Relaxed surfaces of Ba3Al2Sn2 (Immm)

Miller indices refer to the conventional cell with roughly a = 4.6 Å, b = 5.2 Å, c = 20.4 Å. A slab's termination, or an adsorbate's site, needn't be the most stable one. Unless it was free, the lattice is the bulk crystal's, which may come from another functional.

A (001) slab (4 Al, 6 Ba and 4 Sn atoms), relaxed in PBEsol:
14
Lattice="4.5666 0 0 0 5.1527 0 0 0 33.5777" pbc="T T F"
Ba 2.283 0 7.922
Sn 0 2.576 8.835
Al 2.283 2.576 10.369
Ba 0 0 11.65
Al 2.283 2.576 12.927
Sn 0 2.576 14.447
Ba 2.283 0 15.413
Ba 0 2.576 18.165
Sn 2.283 0 19.131
Al 0 0 20.651
Ba 2.283 2.576 21.928
Al 0 0 23.208
Sn 2.283 0 24.743
Ba 0 2.576 25.655
